Relaxed structures from a DFT study of these cases:
- the reaction Hf(CH3)2* + F* + Al(CH3)3(g) → Hf(CH3)3* + AlF(CH3)2(g) at a top Hf atom (originally bonded to 5 F and 1 O) on amorphous HfO2 with 6.7 F per nm²
- the reaction Hf* + 4 F* + 3 Al(CH3)3(g) → Hf vacancy + HfF(CH3)3(g) + 3 AlF(CH3)2(g) at a top Hf atom (originally bonded to 5 F and 1 O) on amorphous HfO2 with 6.7 F per nm²
- a top Hf atom (originally bonded to 5 F and 1 O) carrying 2 CH3 (the surface has 2 F fewer) on amorphous HfO2 with 6.7 F per nm²
- a top Hf atom (originally bonded to 5 F and 1 O) carrying 3 CH3 (the surface has 3 F fewer) on amorphous HfO2 with 6.7 F per nm²
- the reaction Hf* + 4 F* + 3 CH4(g) → Hf vacancy + HfF(CH3)3(g) + 3 HF(g) at a top Hf atom (originally bonded to 5 F and 1 O) on amorphous HfO2 with 6.7 F per nm²
- the reaction Hf(CH3)2* + F* + CH4(g) → Hf(CH3)3* + HF(g) at a top Hf atom (originally bonded to 5 F and 1 O) on amorphous HfO2 with 6.7 F per nm²
- the reaction Hf(CH3)3* + F* → Hf vacancy + HfF(CH3)3(g) at a top Hf atom (originally bonded to 5 F and 1 O) on amorphous HfO2 with 6.7 F per nm²
- the reaction Hf* + 4 F* → Hf vacancy + HfF4(g) at a top Hf atom (originally bonded to 5 F and 1 O) on amorphous HfO2 with 6.7 F per nm²

They can include metastable forms and reference structures, such as a clean host or a free molecule. Learned potentials proposed many of the starting structures, and made any amorphous part.

A slab (C3F5H15Hf28O55), relaxed in r2SCAN+rVV10 with the first 49 atoms held:
106
Lattice="11.0452 0 0 -0.3012 10.8186 0 0 0 32.5" pbc="T T F"
H 3.936 6.808 6
O 4.147 7.473 6.655
H 0.503 1.544 7.021
H 2.618 3.776 7.005
O 1.034 0.885 7.479
O 1.971 3.436 7.627
H 6.892 8.544 7.691
O 1.544 9.102 7.869
O 9.528 8.735 8.066
Hf 3.057 7.979 8.209
H 4.377 10.627 8.22
O 2.018 6.307 8.3
O 4.565 9.685 8.312
O 6.901 8.257 8.61
Hf -0.088 9.996 8.559
O 10.165 4.413 8.75
Hf 2.333 1.742 8.914
O 4.261 1.958 8.916
Hf 1.026 4.792 8.981
H 6.879 6.044 8.958
O 9.872 0.572 9.287
O 6.962 5.309 9.578
O 7.571 2.533 9.751
Hf 8.725 8.243 9.782
O 1.72 0.124 9.932
Hf 5.617 9.168 10.042
O 1.548 3.061 10.13
Hf 8.717 4.309 10.109
O 3.958 7.954 10.117
Hf 5.618 2.347 10.356
O 9.403 6.454 10.389
O 10.53 9.066 10.431
O 5.564 0.263 10.567
Hf 8.797 1.012 10.78
O 7.66 9.826 10.836
O 0.983 5.385 10.872
O 5.046 4.194 10.951
O 6.887 7.56 10.973
O 9.74 2.813 11.216
Hf 6.206 5.764 11.69
O 1.466 8.172 11.661
Hf 0.733 10.249 11.7
Hf -0.152 6.857 11.828
Hf 0.517 3.438 11.92
O 7.726 4.499 11.956
O 4.279 2.079 12.061
O 6.846 1.814 12.203
Hf 3.387 7.977 12.179
O 5.192 9.052 12.168
O 9.944 0.184 12.272
O 4.173 6.14 12.349
O 0.976 1.497 12.354
Hf 5.155 0.32 12.648
O 10.299 5.038 12.611
O 2.767 10.195 12.584
Hf 4.037 3.969 12.816
O 9.398 8.098 12.808
Hf 7.379 8.699 12.753
O 2.049 4.092 13.187
O 6.766 6.86 13.442
O 6.696 10.459 13.509
Hf 7.391 3.172 13.609
O 5.781 4.387 13.655
O 0.411 9.893 13.725
O 0.4 6.854 13.93
Hf 10.739 1.061 13.999
O 3.008 8.093 14.236
O 8.805 1.774 14.335
O -0.041 3.142 14.259
O 3.797 2.723 14.538
O 4.453 0.095 14.558
Hf 10.306 5.131 14.592
O 8.326 4.726 14.737
Hf 10.127 8.608 14.757
Hf 2.219 10.099 14.759
O 7.899 8.697 14.884
O 1.541 1.173 15.028
O 6.412 1.897 14.995
Hf 1.919 3.295 15.123
Hf 7.811 0.21 15.176
O 3.38 5.211 15.317
Hf 7.478 6.579 15.282
Hf 1.937 6.833 15.385
O 9.541 10.519 15.37
O 9.477 6.821 15.623
O 0.874 5.018 15.836
O 0.975 8.609 15.844
Hf 4.629 1.604 15.902
H 5.154 8.401 15.984
C 5.714 7.651 16.549
F 3.366 0.016 16.653
F 6.52 0.129 16.747
Hf 4.72 5.492 16.747
F 5.201 3.468 16.813
H 6.665 8.139 16.821
F 2.85 2.637 16.863
F 3.116 7.028 17.047
H 7.451 4.236 17.159
C 7.096 5.261 17.241
H 7.982 5.879 17.48
H 5.237 7.624 17.546
H 6.539 5.325 18.194
H 2.96 4.84 18.725
C 4.002 5.169 18.805
H 4.554 4.393 19.342
H 4.001 6.085 19.403

A slab (C3F5H15Hf28O55), relaxed in r2SCAN+rVV10 with the first 49 atoms held:
106
Lattice="11.0452 0 0 -0.3012 10.8186 0 0 0 32.5" pbc="T T F"
H 3.936 6.808 6
O 4.147 7.473 6.655
H 0.503 1.544 7.021
H 2.618 3.776 7.005
O 1.034 0.885 7.479
O 1.971 3.436 7.627
H 6.892 8.544 7.691
O 1.544 9.102 7.869
O 9.528 8.735 8.066
Hf 3.057 7.979 8.209
H 4.377 10.627 8.22
O 2.018 6.307 8.3
O 4.565 9.685 8.312
O 6.901 8.257 8.61
Hf -0.088 9.996 8.559
O 10.165 4.413 8.75
Hf 2.333 1.742 8.914
O 4.261 1.958 8.916
Hf 1.026 4.792 8.981
H 6.879 6.044 8.958
O 9.872 0.572 9.287
O 6.962 5.309 9.578
O 7.571 2.533 9.751
Hf 8.725 8.243 9.782
O 1.72 0.124 9.932
Hf 5.617 9.168 10.042
O 1.548 3.061 10.13
Hf 8.717 4.309 10.109
O 3.958 7.954 10.117
Hf 5.618 2.347 10.356
O 9.403 6.454 10.389
O 10.53 9.066 10.431
O 5.564 0.263 10.567
Hf 8.797 1.012 10.78
O 7.66 9.826 10.836
O 0.983 5.385 10.872
O 5.046 4.194 10.951
O 6.887 7.56 10.973
O 9.74 2.813 11.216
Hf 6.206 5.764 11.69
O 1.466 8.172 11.661
Hf 0.733 10.249 11.7
Hf -0.152 6.857 11.828
Hf 0.517 3.438 11.92
O 7.726 4.499 11.956
O 4.279 2.079 12.061
O 6.846 1.814 12.203
Hf 3.387 7.977 12.179
O 5.192 9.052 12.168
O 9.944 0.19 12.269
O 0.976 1.499 12.357
O 4.177 6.142 12.356
Hf 5.17 0.324 12.649
O 10.299 5.041 12.615
O 2.763 10.195 12.583
Hf 4.036 3.964 12.808
O 9.402 8.113 12.821
Hf 7.386 8.69 12.752
O 2.048 4.093 13.191
O 6.838 6.833 13.399
O 6.707 10.453 13.512
Hf 7.394 3.18 13.607
O 5.775 4.388 13.654
O 0.406 9.899 13.728
O 0.405 6.858 13.94
Hf 10.729 1.062 14
O 2.978 8.091 14.228
O 8.798 1.774 14.344
O -0.046 3.144 14.259
O 4.44 0.114 14.548
O 3.794 2.74 14.538
Hf 10.31 5.144 14.601
Hf 2.216 10.107 14.743
O 8.315 4.732 14.765
Hf 10.131 8.604 14.775
O 7.862 8.666 14.929
O 1.533 1.18 15.035
O 6.406 1.893 14.967
Hf 1.911 3.295 15.124
Hf 7.792 0.214 15.183
Hf 7.482 6.589 15.27
O 3.329 5.211 15.358
Hf 1.958 6.846 15.422
O 9.518 10.513 15.362
O 9.488 6.82 15.63
O 0.865 5.021 15.849
F 5.518 7.164 15.796
Hf 4.635 1.61 15.899
O 0.956 8.621 15.856
F 3.361 0.023 16.647
F 6.457 0.163 16.738
F 5.273 3.5 16.761
Hf 4.657 5.487 16.757
F 2.887 2.645 16.862
H 3.314 8.451 16.991
H 7.6 4.65 17.418
C 7.052 5.593 17.402
C 3.25 7.419 17.359
H 7.779 6.378 17.686
H 4.147 7.375 17.999
H 2.439 7.395 18.097
H 6.418 5.569 18.308
H 2.809 4.781 18.697
C 3.888 4.962 18.785
H 4.335 4.026 19.133
H 4.013 5.71 19.573

A slab (C3F5H15Hf28O55), relaxed in r2SCAN+rVV10 with the first 49 atoms held:
106
Lattice="11.0452 0 0 -0.3012 10.8186 0 0 0 32.5" pbc="T T F"
H 3.936 6.808 6
O 4.147 7.473 6.655
H 0.503 1.544 7.021
H 2.618 3.776 7.005
O 1.034 0.885 7.479
O 1.971 3.436 7.627
H 6.892 8.544 7.691
O 1.544 9.102 7.869
O 9.528 8.735 8.066
Hf 3.057 7.979 8.209
H 4.377 10.627 8.22
O 2.018 6.307 8.3
O 4.565 9.685 8.312
O 6.901 8.257 8.61
Hf -0.088 9.996 8.559
O 10.165 4.413 8.75
Hf 2.333 1.742 8.914
O 4.261 1.958 8.916
Hf 1.026 4.792 8.981
H 6.879 6.044 8.958
O 9.872 0.572 9.287
O 6.962 5.309 9.578
O 7.571 2.533 9.751
Hf 8.725 8.243 9.782
O 1.72 0.124 9.932
Hf 5.617 9.168 10.042
O 1.548 3.061 10.13
Hf 8.717 4.309 10.109
O 3.958 7.954 10.117
Hf 5.618 2.347 10.356
O 9.403 6.454 10.389
O 10.53 9.066 10.431
O 5.564 0.263 10.567
Hf 8.797 1.012 10.78
O 7.66 9.826 10.836
O 0.983 5.385 10.872
O 5.046 4.194 10.951
O 6.887 7.56 10.973
O 9.74 2.813 11.216
Hf 6.206 5.764 11.69
O 1.466 8.172 11.661
Hf 0.733 10.249 11.7
Hf -0.152 6.857 11.828
Hf 0.517 3.438 11.92
O 7.726 4.499 11.956
O 4.279 2.079 12.061
O 6.846 1.814 12.203
Hf 3.387 7.977 12.179
O 5.192 9.052 12.168
O 9.953 0.177 12.261
O 4.167 6.126 12.333
O 0.986 1.492 12.353
Hf 5.17 0.309 12.625
O 10.288 5.04 12.591
O 2.769 10.19 12.561
Hf 7.382 8.695 12.75
Hf 4.056 3.979 12.817
O 9.402 8.1 12.785
O 2.073 4.001 13.199
O 6.738 6.883 13.469
O 6.699 10.465 13.493
Hf 7.436 3.172 13.6
O 5.802 4.322 13.579
O 0.423 9.915 13.721
O 0.376 6.878 13.927
Hf 10.745 1.059 13.987
O -0.088 3.14 14.199
O 8.817 1.717 14.299
O 3.005 8.13 14.253
O 4.452 0.069 14.526
Hf 10.251 5.145 14.569
Hf 10.134 8.599 14.747
Hf 2.215 10.062 14.745
O 8.301 4.684 14.831
O 7.925 8.744 14.835
O 3.859 2.837 14.913
O 6.484 1.884 15.003
O 1.536 1.226 15.082
Hf 1.852 3.28 15.113
Hf 7.873 0.136 15.159
O 3.346 5.388 15.151
Hf 7.439 6.602 15.338
Hf 1.921 6.805 15.402
O 9.587 10.518 15.387
O 9.453 6.822 15.596
O 0.807 5.01 15.754
O 0.987 8.667 15.828
Hf 4.829 1.422 15.929
F 5.971 5.224 16.072
F 3.371 0.045 16.675
F 6.473 0.06 16.687
Hf 4.134 4.772 16.873
F 6.786 7.474 16.924
F 5.042 2.916 17.394
C 2.348 3.272 17.502
H 2.437 2.178 17.561
H 1.288 3.522 17.636
C 2.464 6.613 17.654
H 1.385 6.868 17.684
H 2.984 7.497 18.03
H 2.79 3.596 18.461
H 2.517 5.879 18.463
C 4.99 5.619 18.747
H 5.154 6.699 18.736
H 5.974 5.147 18.863
H 4.414 5.387 19.652
